Relaxed structures: Fm-3m TaC(100) on R-3m GeSb2Te4(0001)

5 cells of TaC(100) on 3 of GeSb2Te4(0001), with [001] along [1-210]; the film is strained by −0.6% and −4.4% in the plane and +0.8% along its normal. The learned potential PET-MAD placed the film on the substrate, for up to three pairs of terminations. DFT then relaxed up to 6 Å on each side of the interface, with the rest of the substrate held and the rest of the film rigid, and the same atoms of each slab alone.

The strained slab of Fm-3m TaC(100) alone (30 C and 30 Ta atoms), relaxed in r2SCAN+rVV10:
60
Lattice="4.2598 0 0 -2.1299 11.0674 0 0 0 25.6" pbc="T T F"
C 1.395 1.199 7.089
C 3.525 3.412 7.089
C 1.395 5.626 7.089
C -0.735 7.839 7.089
C 1.394 10.053 7.089
Ta 3.525 1.199 7.305
Ta 1.395 3.412 7.305
Ta -0.735 5.625 7.305
Ta 1.395 7.839 7.305
Ta -0.735 10.053 7.305
C 3.525 1.199 9.399
C 1.395 3.412 9.399
C -0.735 5.626 9.399
C 1.395 7.839 9.399
C -0.735 10.053 9.399
Ta 1.395 1.198 9.453
Ta 3.525 3.412 9.453
Ta 1.395 5.625 9.453
Ta -0.735 7.839 9.453
Ta 1.395 10.052 9.453
Ta 3.524 1.199 11.623
Ta 1.394 3.412 11.623
Ta -0.735 5.626 11.623
Ta 1.394 7.839 11.623
Ta -0.735 10.053 11.623
C 1.394 1.199 11.696
C 3.524 3.412 11.696
C 1.394 5.626 11.696
C -0.735 7.839 11.696
C 1.394 10.053 11.696
Ta 1.394 1.198 13.924
C 3.523 1.198 13.924
C 1.393 3.412 13.924
Ta 3.524 3.412 13.924
C -0.737 5.625 13.924
Ta 1.395 5.625 13.924
Ta -0.735 7.839 13.924
C 1.393 7.839 13.924
C -0.736 10.052 13.924
Ta 1.394 10.052 13.924
Ta 3.523 1.201 16.11
Ta 1.393 3.415 16.11
Ta -0.737 5.628 16.11
Ta 1.393 7.841 16.11
Ta -0.737 10.055 16.11
C 1.391 1.201 16.191
C 3.521 3.415 16.191
C 1.391 5.628 16.191
C -0.739 7.842 16.191
C 1.391 10.055 16.191
Ta 1.397 1.205 18.263
Ta 3.527 3.419 18.263
Ta 1.397 5.632 18.263
Ta -0.733 7.846 18.263
Ta 1.397 10.059 18.263
C 3.527 1.204 18.513
C 1.397 3.418 18.513
C -0.733 5.631 18.513
C 1.397 7.845 18.513
C -0.733 10.058 18.513
